Relaxed point defects in ZnGaPS (R3m)

Each is one defect in a periodic cell, named by the atoms that it adds and removes. Nearby atoms may have rearranged, and its site needn't be the most stable one. Unless it was free, the lattice is the bulk crystal's, which may come from another functional.

One S vacancy (Ga12P12S11Zn12, charge +2), relaxed in r2SCAN+rVV10:
47
Lattice="-7.6424 2.2062 -6.2576 -1.9106 -7.7216 -6.2576 -9.553 1.1031 6.2576" pbc="T T T"
P -9.543 -5.511 -10.103
Ga -9.582 -3.294 -9.402
S -3.834 -6.601 -7.069
S -13.362 -3.287 -7.09
S -9.546 -3.312 -7.063
S -5.725 -3.303 -7.075
S -7.63 -0.022 -7.071
Zn -7.627 -4.401 -6.254
Zn -11.449 -4.402 -6.247
Zn -3.843 -4.405 -6.205
Zn -13.361 -1.098 -6.209
Zn -9.576 -1.123 -6.238
Zn -5.727 -1.125 -6.207
Zn -14.883 -4.641 -6.079
Zn -8.056 1.964 -6.058
P -15.299 -4.407 -3.861
P -11.498 -4.388 -3.887
P -7.614 -4.399 -3.897
P -3.83 -4.404 -3.89
P -17.199 -1.117 -3.857
P -13.366 -1.098 -3.893
P -9.551 -1.082 -3.909
P -5.729 -1.115 -3.891
P -11.442 2.197 -3.912
Ga -9.553 -5.515 -3.567
Ga -5.717 -5.545 -3.178
Ga -11.441 -2.174 -3.165
Ga -7.659 -2.184 -3.18
Ga -13.333 1.109 -3.171
Ga -13.381 -5.542 -3.14
Ga -15.258 -2.191 -3.149
Ga -3.829 -2.211 -3.131
Ga -9.551 1.104 -3.107
Ga -5.732 1.07 -3.145
S -11.485 -2.218 -0.824
S -7.615 -2.209 -0.833
S -3.825 -2.209 -0.804
S -13.389 1.087 -0.831
S -9.565 1.098 -0.777
S -5.733 1.112 -0.805
Zn -11.484 -0.014 0.029
Zn -7.627 0.004 0.008
Zn -3.856 -0.01 0.017
Zn -9.546 -2.847 0.183
P -11.479 -0.008 2.359
P -7.638 -0.04 2.368
Ga -9.579 -1.092 3.115

One S vacancy (Ga12P12S11Zn12, charge -2), loosely relaxed in r2SCAN+rVV10:
47
Lattice="-7.6424 2.2062 -6.2576 -1.9106 -7.7216 -6.2576 -9.553 1.1031 6.2576" pbc="T T T"
P -9.553 -5.48 -10.186
Ga -9.518 -3.304 -9.347
S -3.928 -6.561 -7.135
S -5.8 -3.304 -7.101
S -13.294 -3.362 -7.03
S -9.533 -3.255 -7.004
S -7.61 0.241 -7.032
Zn -15.549 -4.282 -6.655
Zn -3.872 -4.377 -6.264
Zn -13.422 -1.14 -6.264
Zn -5.795 -1.064 -6.272
Zn -7.671 -4.464 -6.18
Zn -9.474 -0.99 -6.218
Zn -11.373 -4.446 -6.053
P -15.326 -4.384 -4.14
P -3.784 -4.413 -3.912
P -13.351 -1.17 -3.927
P -17.215 -1.065 -3.893
P -9.537 -1.108 -3.879
P -5.746 -1.112 -3.915
P -11.463 2.193 -3.895
P -7.638 -4.469 -3.839
P -11.252 -4.557 -3.692
Ga -13.375 -5.446 -3.241
Ga -11.442 -2.289 -3.15
Ga -15.316 -2.227 -3.22
Ga -3.813 -2.194 -3.176
Ga -13.378 1.033 -3.168
Ga -9.527 1.111 -3.159
Ga -5.72 1.126 -3.223
Ga -5.677 -5.51 -3.129
Ga -7.632 -2.254 -3.113
Ga -9.215 -5.751 -2.504
S -7.774 -2.359 -0.782
S -3.827 -2.213 -0.817
S -11.523 -2.149 -0.813
S -13.377 1.067 -0.827
S -9.531 1.119 -0.798
S -5.767 1.067 -0.849
Zn -11.219 -5.938 -0.01
Zn -9.983 -3.799 0.039
Zn -7.683 -0.121 0.021
Zn -11.464 0.019 0.026
Zn -3.84 0.005 0.022
P -11.453 0.019 2.359
P -7.61 0.006 2.363
Ga -9.517 -1.072 3.145

One S vacancy (Ga12P12S11Zn12, charge -1, atomic moments summing to 0.5 μB), relaxed in r2SCAN+rVV10:
47
Lattice="-7.6424 2.2062 -6.2576 -1.9106 -7.7216 -6.2576 -9.553 1.1031 6.2576" pbc="T T T"
P -9.522 -5.475 -10.225
Ga -9.544 -3.307 -9.368
S -3.833 -6.586 -7.122
S -5.802 -3.325 -7.069
S -7.6 0.194 -7.056
S -13.346 -3.354 -7.025
S -9.55 -3.269 -7.026
Zn -15.526 -4.302 -6.531
Zn -3.863 -4.398 -6.254
Zn -13.412 -1.127 -6.252
Zn -5.78 -1.087 -6.258
Zn -7.702 -4.464 -6.157
Zn -9.485 -1.012 -6.235
Zn -11.398 -4.451 -6.101
P -15.319 -4.391 -4.075
P -3.811 -4.415 -3.905
P -13.37 -1.151 -3.911
P -17.217 -1.098 -3.906
P -9.538 -1.11 -3.897
P -5.749 -1.117 -3.904
P -11.458 2.202 -3.901
P -7.674 -4.467 -3.799
P -11.301 -4.511 -3.738
Ga -13.37 -5.469 -3.228
Ga -15.314 -2.228 -3.179
Ga -3.817 -2.199 -3.169
Ga -13.374 1.057 -3.167
Ga -9.52 1.113 -3.202
Ga -5.721 1.113 -3.198
Ga -5.704 -5.514 -3.12
Ga -11.453 -2.252 -3.149
Ga -7.641 -2.24 -3.107
Ga -9.39 -5.652 -2.58
S -7.76 -2.322 -0.763
S -11.496 -2.19 -0.808
S -3.826 -2.205 -0.813
S -13.387 1.087 -0.828
S -9.526 1.121 -0.829
S -5.752 1.074 -0.834
Zn -11.155 -6.124 -0.073
Zn -9.804 -3.694 0
Zn -7.677 -0.065 0.044
Zn -11.459 0.017 0.012
Zn -3.81 0.013 0.018
P -11.459 0.01 2.345
P -7.619 0.029 2.394
Ga -9.528 -1.082 3.111

One S vacancy (Ga12P12S11Zn12, charge -3, atomic moments summing to 0.5 μB), relaxed in r2SCAN+rVV10:
47
Lattice="-7.6424 2.2062 -6.2576 -1.9106 -7.7216 -6.2576 -9.553 1.1031 6.2576" pbc="T T T"
P -9.568 -5.513 -10.141
Ga -9.503 -3.304 -9.39
S -3.871 -6.606 -7.103
S -5.77 -3.315 -7.132
S -7.611 0.141 -7.053
S -13.334 -3.342 -7.044
S -9.538 -3.274 -7.036
Zn -15.688 -4.334 -6.596
Zn -3.858 -4.414 -6.266
Zn -5.771 -1.096 -6.271
Zn -7.65 -4.436 -6.197
Zn -9.476 -1.028 -6.231
Zn -11.443 -4.424 -6.096
P -15.312 -4.396 -4.097
P -17.21 -1.088 -4.01
P -7.631 -4.431 -3.866
P -3.788 -4.416 -3.911
P -13.361 -1.121 -3.932
P -9.544 -1.112 -3.886
P -5.732 -1.097 -3.914
P -11.464 2.2 -3.886
P -11.295 -4.518 -3.749
Ga -15.315 -2.212 -3.253
Ga -13.371 -5.448 -3.222
Ga -11.469 -2.269 -3.157
Ga -3.808 -2.197 -3.173
Ga -13.411 1.087 -3.156
Ga -5.71 1.133 -3.192
Ga -5.699 -5.496 -3.132
Ga -7.618 -2.23 -3.116
Ga -9.547 1.096 -3.125
Ga -9.255 -5.513 -2.358
S -7.719 -2.276 -0.785
S -11.52 -2.178 -0.818
S -3.819 -2.211 -0.813
S -13.366 1.039 -0.816
S -9.549 1.1 -0.769
S -5.751 1.079 -0.826
Zn -9.951 -3.917 -0.171
Zn -11.113 -6.105 0.04
Zn -5.777 -3.334 -0.012
Zn -11.477 -0.019 0.041
Zn -3.818 0.012 0.027
Zn -7.664 -0.074 0.098
P -11.45 0.012 2.368
P -7.628 0.12 2.444
Ga -9.5 -1.102 3.103

One P vacancy (Ga12P11S12Zn12, charge -3), relaxed in r2SCAN+rVV10:
47
Lattice="-7.6424 2.2062 -6.2576 -1.9106 -7.7216 -6.2576 -9.553 1.1031 6.2576" pbc="T T T"
Zn -9.335 -5.382 -12.034
Ga -9.796 -3.873 -9.888
S -13.358 -3.3 -7.084
S -9.563 -3.299 -7.117
S -5.764 -3.329 -7.128
S -3.767 -6.626 -7.028
S -7.621 0.057 -7.027
Zn -7.72 -4.466 -6.283
Zn -15.26 -4.386 -6.205
Zn -11.405 -4.357 -6.192
Zn -3.878 -4.412 -6.235
Zn -5.761 -1.157 -6.239
Zn -13.358 -1.098 -6.231
Zn -9.505 -1.14 -6.189
P -15.459 -4.474 -3.884
P -7.685 -4.436 -3.936
P -3.837 -4.386 -3.911
P -11.512 -4.35 -3.857
P -17.336 -1.219 -3.885
P -13.377 -1.103 -3.887
P -5.719 -1.128 -3.914
P -9.492 -0.924 -3.844
P -11.279 2.17 -3.844
Ga -6.345 1.177 -3.634
Ga -9.602 -5.542 -3.182
Ga -5.743 -5.513 -3.218
Ga -15.352 -2.244 -3.225
Ga -7.646 -2.217 -3.216
Ga -13.473 -5.473 -3.104
Ga -3.827 -2.207 -3.134
Ga -11.394 -2.121 -3.138
Ga -13.269 1.124 -3.139
Ga -8.986 1.43 -3.005
S -9.495 -5.481 -0.858
S -5.725 1.08 -0.866
S -11.459 -2.18 -0.785
S -7.621 -2.195 -0.823
S -3.802 -2.199 -0.783
S -13.355 1.096 -0.788
S -9.533 1.118 -0.657
Zn -9.517 -3.297 0.053
Zn -11.455 0.013 0.097
Zn -7.566 0.025 0.062
Zn -3.83 0.053 0.068
P -7.613 -0.069 2.398
P -11.449 0.01 2.424
Ga -9.566 -1.206 3.154

One P vacancy (Ga12P11S12Zn12, charge +1), loosely relaxed in r2SCAN+rVV10:
47
Lattice="-7.6424 2.2062 -6.2576 -1.9106 -7.7216 -6.2576 -9.553 1.1031 6.2576" pbc="T T T"
Ga -9.614 -3.473 -9.359
S -3.86 -6.583 -7.059
S -13.394 -3.308 -7.065
S -7.643 -0.052 -7.061
S -9.573 -3.347 -7.04
S -5.732 -3.31 -7.042
Zn -15.285 -4.423 -6.232
Zn -11.504 -4.417 -6.186
Zn -7.651 -4.414 -6.21
Zn -3.803 -4.368 -6.202
Zn -13.397 -1.11 -6.24
Zn -9.591 -1.113 -6.215
Zn -5.695 -1.111 -6.212
P -15.382 -4.371 -3.896
P -7.68 -4.425 -3.891
P -3.82 -4.439 -3.882
P -11.494 -4.348 -3.864
P -17.238 -1.228 -3.887
P -13.361 -1.091 -3.904
P -5.752 -1.111 -3.888
P -9.486 -0.974 -3.892
P -11.347 2.216 -3.891
Ga -13.434 -5.487 -3.172
Ga -9.601 -5.544 -3.195
Ga -5.761 -5.508 -3.16
Ga -7.666 -2.222 -3.154
Ga -9.229 1.322 -3.159
Ga -15.263 -2.183 -3.118
Ga -3.796 -2.201 -3.139
Ga -11.418 -2.117 -3.131
Ga -13.288 1.103 -3.131
Ga -5.792 1.086 -3.079
S -9.56 -5.521 -0.811
S -11.449 -2.182 -0.794
S -7.662 -2.215 -0.802
S -3.83 -2.21 -0.811
S -13.354 1.103 -0.795
S -9.514 1.138 -0.805
S -5.768 1.1 -0.775
Zn -9.566 -3.309 0.036
Zn -11.432 0.025 0.02
Zn -3.834 -0.028 0.045
Zn -7.68 -0.025 0.069
P -7.615 -0.061 2.39
P -11.442 0.017 2.36
Ga -9.571 -1.183 3.082
Zn -9.584 1.084 5.779

One P vacancy (Ga12P11S12Zn12, charge -1), loosely relaxed in r2SCAN+rVV10:
47
Lattice="-7.6424 2.2062 -6.2576 -1.9106 -7.7216 -6.2576 -9.553 1.1031 6.2576" pbc="T T T"
Ga -9.844 -3.653 -9.446
S -3.855 -6.574 -7.054
S -13.39 -3.315 -7.057
S -5.752 -3.315 -7.089
S -7.622 -0.048 -7.053
S -9.568 -3.289 -7.048
Zn -15.276 -4.441 -6.193
Zn -11.446 -4.375 -6.175
Zn -7.686 -4.434 -6.24
Zn -3.83 -4.34 -6.191
Zn -13.376 -1.11 -6.235
Zn -5.673 -1.14 -6.188
Zn -9.574 -1.121 -6.136
P -15.513 -4.468 -3.875
P -7.709 -4.448 -3.906
P -3.873 -4.364 -3.875
P -17.36 -1.269 -3.871
P -5.715 -1.169 -3.873
P -13.388 -1.111 -3.894
P -11.518 -4.328 -3.847
P -9.464 -0.878 -3.829
P -11.227 2.171 -3.828
Ga -9.625 -5.557 -3.201
Ga -13.497 -5.459 -3.188
Ga -5.771 -5.526 -3.184
Ga -15.349 -2.24 -3.185
Ga -7.671 -2.232 -3.181
Ga -11.385 -2.082 -3.154
Ga -6.172 1.025 -3.182
Ga -13.229 1.111 -3.159
Ga -8.803 1.532 -3.152
Ga -3.79 -2.188 -3.148
S -9.55 -5.51 -0.809
S -11.454 -2.156 -0.796
S -7.652 -2.217 -0.796
S -3.803 -2.204 -0.795
S -13.328 1.088 -0.801
S -5.716 1.079 -0.785
S -9.418 1.185 -0.811
Zn -11.362 0.062 0.01
Zn -9.571 -3.279 0.071
Zn -7.603 -0.002 0.079
Zn -3.84 -0.023 0.121
P -7.598 -0.088 2.407
P -11.418 0.027 2.362
Ga -9.566 -1.235 3.072
Zn -9.576 1.09 5.738

One P vacancy (Ga12P11S12Zn12, charge +2, atomic moments summing to 0.4 μB), relaxed in r2SCAN+rVV10:
47
Lattice="-7.6424 2.2062 -6.2576 -1.9106 -7.7216 -6.2576 -9.553 1.1031 6.2576" pbc="T T T"
Ga -9.572 -3.011 -9.269
S -3.87 -6.597 -7.058
S -13.388 -3.307 -7.056
S -7.655 -0.048 -7.062
S -9.566 -3.343 -7.032
S -5.721 -3.298 -7.05
Zn -15.287 -4.429 -6.255
Zn -11.516 -4.422 -6.2
Zn -7.612 -4.397 -6.218
Zn -13.387 -1.113 -6.226
Zn -9.598 -1.104 -6.215
P -15.309 -4.368 -3.918
P -11.472 -4.387 -3.877
P -7.654 -4.42 -3.896
P -3.866 -4.412 -3.917
P -17.17 -1.145 -3.918
P -13.363 -1.097 -3.899
P -9.524 -1.087 -3.898
P -5.759 -1.139 -3.915
P -11.432 2.222 -3.891
Ga -13.39 -5.51 -3.171
Ga -9.565 -5.527 -3.181
Ga -5.76 -5.516 -3.121
Ga -15.25 -2.185 -3.106
Ga -11.458 -2.178 -3.135
Ga -7.66 -2.232 -3.123
Ga -3.809 -2.194 -3.139
Ga -13.347 1.093 -3.135
Ga -9.55 1.101 -3.115
Ga -5.493 0.944 -3.016
S -9.559 -5.521 -0.804
S -11.449 -2.189 -0.802
S -7.647 -2.221 -0.799
S -3.834 -2.212 -0.811
S -13.357 1.106 -0.802
S -9.529 1.118 -0.801
S -5.765 1.105 -0.775
Zn -13.347 -3.277 0.01
Zn -9.569 -3.305 0.004
Zn -15.252 0.013 0.012
Zn -11.455 0.009 0.022
Zn -7.676 -0.043 0.054
Zn -3.841 -0.036 0.051
P -11.463 0.002 2.355
P -7.624 -0.024 2.376
Ga -9.557 -1.118 3.084
Zn -9.586 1.086 5.786

One P vacancy (Ga12P11S12Zn12, charge -2, atomic moments summing to 0.5 μB), loosely relaxed in r2SCAN+rVV10:
47
Lattice="-7.6424 2.2062 -6.2576 -1.9106 -7.7216 -6.2576 -9.553 1.1031 6.2576" pbc="T T T"
Zn -9.569 -5.53 -12.249
Ga -9.825 -3.665 -9.526
S -3.804 -6.593 -7.057
S -13.393 -3.313 -7.075
S -9.579 -3.294 -7.063
S -5.766 -3.322 -7.103
S -7.617 0.001 -7.061
Zn -7.709 -4.45 -6.247
Zn -15.3 -4.422 -6.22
Zn -11.449 -4.4 -6.189
Zn -3.848 -4.382 -6.232
Zn -13.372 -1.105 -6.249
Zn -9.521 -1.12 -6.177
Zn -5.723 -1.135 -6.226
P -15.488 -4.476 -3.894
P -7.723 -4.457 -3.9
P -3.872 -4.362 -3.905
P -11.517 -4.324 -3.855
P -17.351 -1.247 -3.889
P -5.712 -1.166 -3.9
P -13.388 -1.111 -3.904
P -9.455 -0.873 -3.858
P -11.216 2.176 -3.86
Ga -6.18 1.053 -3.272
Ga -8.751 1.571 -3.295
Ga -9.649 -5.569 -3.153
Ga -5.767 -5.525 -3.206
Ga -15.357 -2.249 -3.198
Ga -7.666 -2.23 -3.202
Ga -11.379 -2.077 -3.16
Ga -13.222 1.114 -3.164
Ga -13.479 -5.468 -3.144
Ga -3.793 -2.189 -3.148
S -9.599 -5.548 -0.791
S -11.451 -2.164 -0.805
S -7.654 -2.216 -0.813
S -3.799 -2.197 -0.799
S -13.334 1.084 -0.81
S -5.728 1.071 -0.806
S -9.45 1.167 -0.823
Zn -9.561 -3.328 0.042
Zn -11.362 0.06 0.015
Zn -7.625 0.014 0.07
Zn -3.814 0.031 0.08
P -7.595 -0.088 2.403
P -11.426 0.027 2.363
Ga -9.568 -1.212 3.111

One P vacancy (Ga12P11S12Zn12, charge -4, atomic moments summing to 0.6 μB), relaxed in r2SCAN+rVV10:
47
Lattice="-7.6424 2.2062 -6.2576 -1.9106 -7.7216 -6.2576 -9.553 1.1031 6.2576" pbc="T T T"
Zn -9.447 -5.454 -12.05
Ga -9.647 -4.009 -9.84
S -3.798 -6.629 -7.056
S -13.344 -3.306 -7.079
S -9.556 -3.305 -7.067
S -5.741 -3.309 -7.095
S -7.645 0.03 -7.058
Zn -15.261 -4.381 -6.206
Zn -11.397 -4.394 -6.194
Zn -7.705 -4.445 -6.249
Zn -3.868 -4.436 -6.192
Zn -9.527 -1.151 -6.189
Zn -13.354 -1.098 -6.233
Zn -5.781 -1.126 -6.192
P -15.409 -4.455 -3.892
P -3.736 -4.465 -3.874
P -11.49 -4.387 -3.856
P -7.629 -4.404 -3.906
P -17.293 -1.189 -3.892
P -13.369 -1.101 -3.887
P -9.527 -0.971 -3.853
P -5.733 -0.998 -3.874
P -11.337 2.163 -3.86
Ga -6.387 1.377 -3.581
Ga -9.55 -5.51 -3.163
Ga -5.692 -5.522 -3.222
Ga -15.327 -2.232 -3.216
Ga -7.625 -2.167 -3.224
Ga -3.889 -2.245 -3.188
Ga -13.301 1.129 -3.152
Ga -9.045 1.396 -3.16
Ga -13.458 -5.49 -3.132
Ga -11.405 -2.156 -3.147
S -9.511 -5.49 -0.847
S -11.46 -2.196 -0.79
S -7.617 -2.183 -0.822
S -3.809 -2.203 -0.801
S -13.368 1.098 -0.794
S -5.737 1.099 -0.807
S -9.547 1.108 -0.712
Zn -9.507 -3.301 0.053
Zn -11.449 0.013 0.084
Zn -7.597 0.041 0.069
Zn -3.853 0.045 0.06
P -11.48 -0.01 2.41
P -7.633 -0.032 2.407
Ga -9.571 -1.189 3.126

One Zn vacancy (Ga12P12S12Zn11, charge -2), relaxed in r2SCAN+rVV10:
47
Lattice="-7.6424 2.2062 -6.2576 -1.9106 -7.7216 -6.2576 -9.553 1.1031 6.2576" pbc="T T T"
P -9.559 -5.515 -10.301
Ga -9.539 -3.385 -9.431
S -13.358 -3.318 -7.06
S -9.555 -3.312 -7.06
S -5.722 -3.303 -7.06
S -3.767 -6.656 -7.042
S -7.65 0.056 -7.049
Zn -3.826 -4.496 -6.254
Zn -9.49 -1.076 -6.259
Zn -5.809 -1.069 -6.251
Zn -15.344 -4.369 -6.249
Zn -11.45 -4.427 -6.206
Zn -7.642 -4.41 -6.235
Zn -13.368 -1.11 -6.224
P -15.289 -4.417 -3.904
P -11.469 -4.422 -3.874
P -7.641 -4.409 -3.898
P -3.806 -4.415 -3.901
P -17.197 -1.102 -3.9
P -13.373 -1.1 -3.884
P -9.55 -1.096 -3.902
P -5.725 -1.09 -3.899
P -11.452 2.207 -3.9
Ga -5.718 -5.508 -3.157
Ga -15.296 -2.214 -3.151
Ga -7.63 -2.195 -3.155
Ga -3.816 -2.205 -3.155
Ga -9.485 1.141 -3.17
Ga -5.796 1.152 -3.173
Ga -13.397 -5.506 -3.064
Ga -9.543 -5.505 -3.072
Ga -11.45 -2.209 -3.144
Ga -13.365 1.119 -3.138
S -9.582 -5.532 -0.798
S -11.457 -2.213 -0.801
S -7.635 -2.198 -0.799
S -3.823 -2.209 -0.805
S -13.37 1.104 -0.794
S -9.555 1.094 -0.798
S -5.732 1.101 -0.801
Zn -9.545 -3.384 0.014
Zn -3.762 0.042 0.002
Zn -11.472 -0.014 0.05
Zn -7.638 0.006 0.056
P -11.452 0.007 2.38
P -7.648 0.004 2.388
Ga -9.554 -1.124 3.19

One Ga vacancy (Ga11P12S12Zn12, charge -3), loosely relaxed in r2SCAN+rVV10:
47
Lattice="-7.6424 2.2062 -6.2576 -1.9106 -7.7216 -6.2576 -9.553 1.1031 6.2576" pbc="T T T"
P -9.56 -5.525 -10.137
Ga -9.537 -3.308 -9.387
S -3.803 -6.629 -7.076
S -13.368 -3.319 -7.068
S -9.553 -3.322 -7.053
S -5.722 -3.306 -7.064
S -7.639 0.01 -7.078
Zn -19.014 -4.37 -6.226
Zn -15.366 -4.359 -6.234
Zn -3.801 -4.425 -6.232
Zn -13.415 -1.128 -6.216
Zn -9.538 -1.109 -6.229
Zn -5.721 -1.082 -6.235
Zn -11.498 -4.434 -6.103
Zn -7.622 -4.401 -6.094
P -15.26 -4.421 -3.888
P -3.817 -4.427 -3.89
P -17.189 -1.084 -3.887
P -13.351 -1.099 -3.886
P -9.556 -1.13 -3.898
P -5.738 -1.099 -3.893
P -11.488 2.216 -3.904
P -11.22 -4.612 -3.816
P -7.82 -4.518 -3.809
Ga -13.267 -5.468 -3.223
Ga -5.817 -5.455 -3.201
Ga -11.463 -2.375 -3.242
Ga -7.631 -2.314 -3.204
Ga -15.269 -2.201 -3.173
Ga -3.81 -2.204 -3.179
Ga -9.587 1.084 -3.159
Ga -13.511 1.174 -3.242
Ga -5.717 1.111 -3.13
S -9.552 -5.518 -0.847
S -11.451 -2.231 -0.83
S -7.646 -2.198 -0.814
S -3.826 -2.216 -0.82
S -13.379 1.119 -0.832
S -9.567 1.088 -0.823
S -5.736 1.107 -0.796
Zn -9.547 -3.411 0.025
Zn -11.488 -0.021 0.001
Zn -3.815 0.01 0.022
Zn -7.668 -0.03 0.156
P -11.458 -0.002 2.344
P -7.681 0.302 2.443
Ga -9.452 -1.038 3.032

One Ga vacancy (Ga11P12S12Zn12, charge -2, atomic moments summing to 0.6 μB), loosely relaxed in r2SCAN+rVV10:
47
Lattice="-7.6424 2.2062 -6.2576 -1.9106 -7.7216 -6.2576 -9.553 1.1031 6.2576" pbc="T T T"
P -9.535 -5.508 -10.146
Ga -9.56 -3.288 -9.399
S -3.787 -6.627 -7.072
S -13.369 -3.329 -7.052
S -9.571 -3.301 -7.066
S -5.753 -3.328 -7.061
S -7.628 0.031 -7.07
Zn -15.365 -4.38 -6.224
Zn -7.673 -4.44 -6.213
Zn -3.816 -4.424 -6.239
Zn -18.99 -4.348 -6.235
Zn -13.412 -1.127 -6.22
Zn -9.53 -1.09 -6.236
Zn -5.732 -1.103 -6.244
Zn -11.485 -4.432 -6.109
P -7.774 -4.497 -3.885
P -15.234 -4.449 -3.885
P -3.866 -4.419 -3.897
P -13.39 -1.115 -3.888
P -9.585 -1.109 -3.903
P -5.754 -1.147 -3.901
P -17.203 -1.04 -3.885
P -11.478 2.174 -3.901
P -11.176 -4.549 -3.822
Ga -13.227 -5.472 -3.195
Ga -11.494 -2.333 -3.219
Ga -15.316 -2.223 -3.176
Ga -3.812 -2.206 -3.157
Ga -13.494 1.136 -3.217
Ga -5.816 -5.544 -3.143
Ga -7.704 -2.275 -3.15
Ga -9.551 1.097 -3.147
Ga -5.715 1.079 -3.147
S -9.518 -5.501 -0.859
S -11.469 -2.223 -0.82
S -7.657 -2.201 -0.8
S -3.827 -2.212 -0.81
S -13.383 1.1 -0.819
S -9.554 1.093 -0.818
S -5.73 1.073 -0.814
Zn -9.565 -3.403 0.033
Zn -11.478 -0.016 0
Zn -3.798 0.011 0.022
Zn -7.659 -0.025 0.148
P -11.448 0.007 2.346
P -7.611 0.313 2.434
Ga -9.441 -0.996 3.065

One interstitial S atom (Ga12P12S13Zn12, charge -2), loosely relaxed in r2SCAN+rVV10:
49
Lattice="-7.6424 2.2062 -6.2576 -1.9106 -7.7216 -6.2576 -9.553 1.1031 6.2576" pbc="T T T"
P -9.508 -5.49 -10.214
Ga -9.554 -3.302 -9.389
S -3.801 -6.683 -7.124
S -9.616 -3.362 -7.047
S -13.429 -3.333 -7.048
S -5.738 -3.348 -6.976
Zn -15.326 -4.472 -6.248
Zn -11.513 -4.456 -6.245
Zn -3.85 -4.529 -6.23
Zn -7.687 -4.387 -6.202
Zn -10.085 -1.194 -6.163
Zn -13.821 -1.225 -6.045
P -15.286 -4.409 -3.906
P -11.451 -4.406 -3.919
P -7.638 -4.398 -3.885
P -3.81 -4.414 -3.895
P -17.205 -1.074 -3.854
P -9.552 -1.107 -3.927
P -11.458 2.239 -3.92
P -5.59 -1.158 -3.769
P -13.468 -1.148 -3.773
Ga -13.359 -5.573 -3.253
Ga -9.516 1.135 -3.287
Ga -9.541 -5.518 -3.166
Ga -11.474 -2.21 -3.161
Ga -7.604 -2.187 -3.16
Ga -13.394 1.123 -3.209
Ga -5.719 1.087 -3.176
Ga -5.719 -5.495 -3.132
Ga -3.566 -2.191 -3.123
Ga -15.356 -2.233 -3.041
S -1.877 -2.13 -1.639
S -9.406 1.151 -0.969
S -13.186 1.104 -0.902
S -9.506 -5.428 -0.83
S -11.529 -2.24 -0.834
S -7.843 -2.155 -0.822
S -5.696 1.159 -0.83
S -16.427 1.255 -0.777
S -4.441 -2.256 -0.487
Zn -11.277 0.044 -0.278
Zn -3.846 -0.082 0.009
Zn -7.573 0.034 0
Zn -17.109 3.274 -0.022
Zn -9.66 -3.292 0.082
Zn -14.945 -0.072 0.189
P -11.363 0.088 1.957
P -7.654 0.014 2.309
Ga -9.615 -1.054 3.186

One interstitial S atom (Ga12P12S13Zn12, charge -1, atomic moments summing to 0.7 μB), relaxed in r2SCAN+rVV10:
49
Lattice="-7.6424 2.2062 -6.2576 -1.9106 -7.7216 -6.2576 -9.553 1.1031 6.2576" pbc="T T T"
P -9.535 -5.511 -10.201
Ga -9.557 -3.321 -9.386
S -3.819 -6.634 -7.093
S -13.419 -3.353 -7.062
S -9.619 -3.424 -7.046
S -5.756 -3.341 -7.029
Zn -15.334 -4.439 -6.253
Zn -11.527 -4.486 -6.231
Zn -3.866 -4.466 -6.197
Zn -7.668 -4.424 -6.219
Zn -10.006 -1.313 -6.097
Zn -13.725 -1.22 -6.138
Zn -5.506 -1.209 -6.093
P -15.295 -4.403 -3.919
P -11.471 -4.406 -3.907
P -7.637 -4.412 -3.902
P -3.809 -4.401 -3.857
P -17.214 -1.091 -3.887
P -9.576 -1.127 -3.865
P -11.472 2.225 -3.929
P -5.624 -1.165 -3.796
P -13.441 -1.125 -3.843
Ga -13.377 -5.53 -3.203
Ga -9.551 -5.509 -3.177
Ga -7.615 -2.206 -3.168
Ga -13.405 1.123 -3.208
Ga -9.548 1.121 -3.25
Ga -5.725 1.08 -3.198
Ga -5.724 -5.507 -3.142
Ga -15.336 -2.217 -3.102
Ga -11.501 -2.216 -3.126
Ga -3.614 -2.214 -2.984
S -1.607 -2.176 -1.426
S -13.273 1.114 -0.883
S -9.483 1.107 -0.92
S -5.685 1.134 -0.858
S -16.393 1.381 -0.895
S -9.504 -5.397 -0.844
S -11.541 -2.223 -0.803
S -7.779 -2.158 -0.83
S -4.288 -2.271 -0.634
Zn -11.384 0.043 -0.172
Zn -7.574 0.045 -0.05
Zn -11.391 -6.555 -0.003
Zn -9.628 -3.259 0.046
Zn -3.831 -0.063 0.004
P -11.449 0.082 2.097
P -7.635 0.035 2.253
Ga -9.581 -1.053 3.023

One interstitial P atom (Ga12P13S12Zn12, charge +1), loosely relaxed in r2SCAN+rVV10:
49
Lattice="-7.6424 2.2062 -6.2576 -1.9106 -7.7216 -6.2576 -9.553 1.1031 6.2576" pbc="T T T"
P -9.497 -5.578 -10.145
Ga -9.526 -3.384 -9.33
S -3.787 -6.661 -7.072
S -5.691 -3.382 -7.134
S -13.396 -3.337 -7.097
S -9.547 -3.369 -7.008
S -7.565 -0.019 -7.022
Zn -7.595 -4.469 -6.348
Zn -9.457 -1.161 -6.252
Zn -15.272 -4.457 -6.243
Zn -3.823 -4.476 -6.226
Zn -11.502 -4.39 -6.199
Zn -7.617 2.189 -6.218
P -5.401 -1.198 -4.085
P -7.504 -4.447 -4.01
P -13.457 -1.102 -4.012
P -11.423 2.137 -3.96
P -15.258 -4.503 -3.92
P -3.748 -4.492 -3.904
P -11.451 -4.378 -3.878
P -9.74 -1.062 -3.908
P -17.222 -1.116 -3.758
Ga -5.657 -5.649 -3.172
Ga -15.299 -2.279 -3.22
Ga -3.506 -2.269 -3.195
Ga -11.631 -2.192 -3.151
Ga -5.696 0.984 -3.172
Ga -13.321 1.073 -3.185
Ga -13.322 -5.532 -3.142
Ga -9.51 -5.367 -3.052
Ga -9.528 1.147 -3.147
P -6.361 -2.826 -3.015
Ga -8.251 -1.85 -2.482
S -13.302 1.081 -0.855
S -3.725 -2.263 -0.847
S -11.532 -2.193 -0.815
S -5.702 1.009 -0.833
S -9.539 1.151 -0.814
S -9.531 -5.469 -0.737
S -7.916 -2.084 -0.291
Zn -5.781 -3.279 -0.167
Zn -15.193 -0.079 -0.133
Zn -3.768 -0.075 -0.024
Zn -11.415 -0.004 0.024
Zn -9.805 -3.363 0.226
Zn -7.655 0.195 0.186
P -11.245 0.008 2.341
P -7.523 0.131 2.477
Ga -9.389 -1.084 3.154
